Relaxed surfaces of Sc8C4N (R-3m)

Miller indices refer to the conventional cell with roughly a = 6.6 Å, c = 16.3 Å. A slab's termination, or an adsorbate's site, needn't be the most stable one. Unless it was free, the lattice is the bulk crystal's, which may come from another functional.

A (0001) slab (16 C, 4 N and 32 Sc atoms, net moment 0.8 μB), relaxed in RPBE:
52
Lattice="6.6823 0 0 0 11.5741 0 0 0 25.839" pbc="T T F"
N 0 0.018 7.929
Sc 0 9.806 8.922
Sc 1.538 0.901 8.951
Sc 5.144 0.901 8.951
Sc 0 3.871 9.04
Sc 1.644 6.771 9.046
Sc 5.038 6.771 9.046
Sc 3.341 3.837 9.051
Sc 3.341 9.626 9.058
C 3.341 1.95 10.09
C 1.672 4.834 10.132
C 5.01 4.834 10.132
C 0 7.696 10.114
C 0 1.975 10.212
C 3.341 7.709 10.154
C 1.704 10.585 10.205
C 4.979 10.585 10.205
Sc 3.341 5.79 11.434
Sc 0 11.573 11.441
Sc 1.606 2.922 11.498
Sc 5.077 2.922 11.498
Sc 0 5.71 11.53
Sc 1.728 8.726 11.515
Sc 4.955 8.726 11.515
Sc 3.341 11.521 11.475
N 0 3.898 12.901
N 3.341 9.605 12.938
Sc 1.614 4.777 14.324
Sc 5.069 4.777 14.324
Sc 3.341 7.793 14.309
Sc 1.735 10.582 14.341
Sc 4.947 10.582 14.341
Sc 3.341 1.931 14.398
Sc 0 1.982 14.364
Sc 0 7.713 14.405
C 1.637 2.918 15.634
C 5.045 2.918 15.634
C 3.341 11.528 15.627
C 0 5.795 15.685
C 3.341 5.807 15.725
C 1.669 8.669 15.707
C 5.014 8.669 15.707
C 0 11.553 15.749
Sc 0 3.877 16.781
Sc 1.697 6.732 16.793
Sc 4.986 6.732 16.793
Sc 3.341 9.632 16.799
Sc 0 9.666 16.788
Sc 1.803 1.028 16.888
Sc 4.88 1.028 16.888
Sc 3.341 3.697 16.917
N 3.341 1.911 17.91

A (0001) slab with H added as an adsorbate (16 C, 1 H, 4 N and 32 Sc atoms, net moment 1.7 μB), relaxed in RPBE with the first 35 atoms held:
53
Lattice="6.6823 0 0 0 11.5741 0 0 0 25.839" pbc="T T F"
N 0 0.018 6.679
Sc 1.538 0.901 7.701
Sc 5.144 0.901 7.701
Sc 0 9.806 7.672
Sc 3.341 3.837 7.801
Sc 0 3.871 7.79
Sc 1.644 6.771 7.796
Sc 5.038 6.771 7.796
Sc 3.341 9.626 7.808
C 3.341 1.95 8.84
C 1.672 4.834 8.882
C 5.01 4.834 8.882
C 0 7.696 8.864
C 3.341 7.709 8.904
C 0 1.975 8.962
C 1.704 10.585 8.955
C 4.979 10.585 8.955
Sc 1.606 2.922 10.248
Sc 5.077 2.922 10.248
Sc 3.341 5.79 10.184
Sc 3.341 11.521 10.225
Sc 0 11.573 10.191
Sc 0 5.71 10.28
Sc 1.728 8.726 10.265
Sc 4.955 8.726 10.265
N 0 3.898 11.651
N 3.341 9.605 11.688
Sc 3.341 1.931 13.148
Sc 0 1.982 13.114
Sc 1.614 4.777 13.074
Sc 5.069 4.777 13.074
Sc 3.341 7.793 13.059
Sc 1.735 10.582 13.091
Sc 4.947 10.582 13.091
Sc 0 7.713 13.155
C 1.635 2.915 14.378
C 5.047 2.915 14.378
C 3.341 5.792 14.413
C 1.659 8.678 14.441
C 5.024 8.678 14.441
C 3.341 11.522 14.375
C 0 11.561 14.432
C 0 5.8 14.454
Sc 0 3.888 15.526
Sc 0 9.705 15.509
Sc 1.806 1.016 15.64
Sc 4.876 1.016 15.64
Sc 3.341 3.694 15.648
Sc 1.754 6.757 15.561
Sc 4.929 6.757 15.561
Sc 3.341 9.568 15.581
N 3.341 1.918 16.646
H 3.341 7.722 16.706

A (0001) slab with H added as an adsorbate (16 C, 1 H, 4 N and 32 Sc atoms, net moment 1.8 μB), relaxed in RPBE with the first 35 atoms held:
53
Lattice="6.6823 0 0 0 11.5741 0 0 0 25.839" pbc="T T F"
N 0 0.018 6.679
Sc 1.538 0.901 7.701
Sc 5.144 0.901 7.701
Sc 0 9.806 7.672
Sc 3.341 3.837 7.801
Sc 0 3.871 7.79
Sc 1.644 6.771 7.796
Sc 5.038 6.771 7.796
Sc 3.341 9.626 7.808
C 3.341 1.95 8.84
C 1.672 4.834 8.882
C 5.01 4.834 8.882
C 0 7.696 8.864
C 3.341 7.709 8.904
C 0 1.975 8.962
C 1.704 10.585 8.955
C 4.979 10.585 8.955
Sc 1.606 2.922 10.248
Sc 5.077 2.922 10.248
Sc 3.341 5.79 10.184
Sc 3.341 11.521 10.225
Sc 0 11.573 10.191
Sc 0 5.71 10.28
Sc 1.728 8.726 10.265
Sc 4.955 8.726 10.265
N 0 3.898 11.651
N 3.341 9.605 11.688
Sc 3.341 1.931 13.148
Sc 0 1.982 13.114
Sc 1.614 4.777 13.074
Sc 5.069 4.777 13.074
Sc 3.341 7.793 13.059
Sc 1.735 10.582 13.091
Sc 4.947 10.582 13.091
Sc 0 7.713 13.155
C 1.662 2.901 14.413
C 5.02 2.901 14.414
C 0 5.791 14.441
C 3.341 11.559 14.408
C 3.341 5.787 14.454
C 1.669 8.672 14.462
C 5.013 8.672 14.462
C 0 11.571 14.463
Sc 0 3.879 15.54
Sc 1.709 6.728 15.543
Sc 4.974 6.727 15.543
Sc -0.001 9.699 15.538
Sc 1.771 1.008 15.636
Sc 4.911 1.008 15.636
Sc 3.341 3.73 15.644
Sc 3.342 9.62 15.57
N 3.341 1.933 16.862
H 3.345 1.921 17.89

A (0001) slab with OH added as an adsorbate (16 C, 1 H, 4 N, 1 O and 32 Sc atoms, net moment 4.6 μB), relaxed in RPBE with the first 35 atoms held:
54
Lattice="6.6823 0 0 0 11.5741 0 0 0 25.839" pbc="T T F"
N 0 0.018 6.679
Sc 1.538 0.901 7.701
Sc 5.144 0.901 7.701
Sc 0 9.806 7.672
Sc 3.341 3.837 7.801
Sc 0 3.871 7.79
Sc 1.644 6.771 7.796
Sc 5.038 6.771 7.796
Sc 3.341 9.626 7.808
C 3.341 1.95 8.84
C 1.672 4.834 8.882
C 5.01 4.834 8.882
C 0 7.696 8.864
C 3.341 7.709 8.904
C 0 1.975 8.962
C 1.704 10.585 8.955
C 4.979 10.585 8.955
Sc 1.606 2.922 10.248
Sc 5.077 2.922 10.248
Sc 3.341 5.79 10.184
Sc 3.341 11.521 10.225
Sc 0 11.573 10.191
Sc 0 5.71 10.28
Sc 1.728 8.726 10.265
Sc 4.955 8.726 10.265
N 0 3.898 11.651
N 3.341 9.605 11.688
Sc 3.341 1.931 13.148
Sc 0 1.982 13.114
Sc 1.614 4.777 13.074
Sc 5.069 4.777 13.074
Sc 3.341 7.793 13.059
Sc 1.735 10.582 13.091
Sc 4.947 10.582 13.091
Sc 0 7.713 13.155
C 1.632 2.917 14.386
C 5.039 2.923 14.367
C 0 5.789 14.437
C 1.668 8.661 14.427
C 3.34 11.536 14.352
C 6.665 11.564 14.429
C 3.346 5.803 14.451
C 5.023 8.67 14.454
Sc 0.005 3.871 15.525
Sc 1.708 6.714 15.528
Sc 4.977 6.763 15.539
Sc 4.891 1.039 15.598
Sc 0.068 9.732 15.571
Sc 3.276 9.653 15.596
Sc 1.834 0.939 15.706
Sc 3.321 3.685 15.662
N 3.381 1.91 16.662
O 1.662 10.512 16.908
H 1.772 10.56 17.87

A (0001) slab with C4Sc8 beyond the crystal's formula (8 C, 1 N and 16 Sc atoms, net moment 1.6 μB), relaxed in r2SCAN:
25
Lattice="6.624 0 0 -3.312 5.7365 0 0 0 22.8426" pbc="T T F"
Sc 0 3.824 7.54
Sc 1.667 0.963 7.564
Sc 4.957 0.963 7.564
Sc 3.312 3.811 7.564
C 0 1.914 8.672
C 3.312 1.912 8.694
C -1.655 4.78 8.672
C 1.655 4.78 8.672
Sc 0 0 9.955
Sc -1.591 2.906 10.035
Sc 1.591 2.906 10.035
Sc 0 5.661 10.035
N 0 3.824 11.421
Sc 0 1.988 12.807
Sc -1.591 4.743 12.807
Sc 1.591 4.743 12.807
Sc 3.312 1.912 12.888
C 0 0 14.148
C -1.655 2.869 14.171
C 1.655 2.869 14.171
C 0 5.735 14.171
Sc 1.645 0.949 15.279
Sc 4.979 0.949 15.279
Sc 0 3.824 15.303
Sc 3.312 3.838 15.279

A (0001) slab with C2NSc8 beyond the crystal's formula (14 C, 4 N and 32 Sc atoms, net moment 7.4 μB), relaxed in r2SCAN:
50
Lattice="6.624 0 0 0 11.473 0 0 0 25.7339" pbc="T T F"
N 0 11.462 7.897
Sc 1.512 0.87 8.808
Sc 5.112 0.87 8.808
Sc 3.312 3.879 8.94
Sc 0 9.689 8.898
Sc 0 3.815 8.957
Sc 1.644 6.688 8.982
Sc 4.98 6.688 8.982
Sc 3.312 9.569 9.006
C 1.679 4.758 10.139
C 4.945 4.758 10.139
C 0 7.625 10.117
C 3.312 7.643 10.127
C 0 1.954 10.176
C 1.699 10.52 10.176
C 4.924 10.52 10.176
Sc 0 0.026 11.37
Sc 0 5.708 11.442
Sc 3.312 5.727 11.415
Sc 1.692 8.633 11.443
Sc 4.932 8.633 11.443
Sc 1.531 2.942 11.498
Sc 5.093 2.942 11.498
Sc 3.312 11.306 11.526
N 0 3.824 12.867
N 3.312 9.561 12.867
Sc 1.531 4.707 14.236
Sc 5.093 4.707 14.236
Sc 3.312 7.816 14.207
Sc 0 1.941 14.292
Sc 3.312 1.921 14.319
Sc 1.692 10.489 14.291
Sc 4.932 10.489 14.291
Sc 0 7.623 14.364
C 0 0.024 15.617
C 3.312 0.005 15.607
C 1.679 2.891 15.595
C 4.945 2.891 15.595
C 0 5.695 15.558
C 1.699 8.602 15.558
C 4.924 8.602 15.558
Sc 3.312 9.552 16.728
Sc 1.644 0.961 16.752
Sc 4.98 0.961 16.752
Sc 0 3.834 16.777
Sc 3.312 3.77 16.794
Sc 0 9.433 16.836
Sc 1.512 6.779 16.926
Sc 5.112 6.779 16.926
N 0 7.66 17.837

A (0001) slab (16 C, 4 N and 32 Sc atoms, net moment 2.5 μB), relaxed in r2SCAN:
52
Lattice="6.624 0 0 0 11.473 0 0 0 25.7339" pbc="T T F"
N 0 0.014 7.932
Sc 1.528 0.9 8.916
Sc 5.096 0.9 8.916
Sc 0 9.713 8.893
Sc 0 3.866 9.003
Sc 1.608 6.708 9.019
Sc 5.016 6.708 9.019
Sc 3.312 9.528 9.028
Sc 3.312 3.782 9.052
C 3.312 1.932 10.107
C 1.66 4.788 10.122
C 4.964 4.788 10.122
C 0 7.63 10.132
C 3.312 7.634 10.134
C 0 1.967 10.169
C 1.693 10.491 10.169
C 4.931 10.491 10.169
Sc 3.312 5.746 11.399
Sc 3.312 11.419 11.435
Sc 0 11.468 11.379
Sc 1.595 2.884 11.46
Sc 5.029 2.884 11.46
Sc 0 5.659 11.503
Sc 1.713 8.655 11.48
Sc 4.911 8.655 11.48
N 0 3.824 12.867
N 3.312 9.561 12.867
Sc 0 1.989 14.231
Sc 3.312 1.903 14.335
Sc 1.595 4.765 14.274
Sc 5.029 4.765 14.274
Sc 3.312 7.703 14.298
Sc 1.713 10.467 14.254
Sc 4.911 10.467 14.254
Sc 0 7.654 14.355
C 0 0.019 15.602
C 3.312 0.015 15.6
C 1.66 2.861 15.612
C 4.964 2.861 15.612
C 0 5.681 15.565
C 3.312 5.717 15.626
C 1.693 8.631 15.565
C 4.931 8.631 15.565
Sc 1.608 0.94 16.714
Sc 5.016 0.94 16.714
Sc 0 3.783 16.731
Sc 3.312 3.866 16.682
Sc 3.312 9.594 16.706
Sc 1.528 6.749 16.818
Sc 5.096 6.749 16.818
Sc 0 9.408 16.841
N 0 7.635 17.802
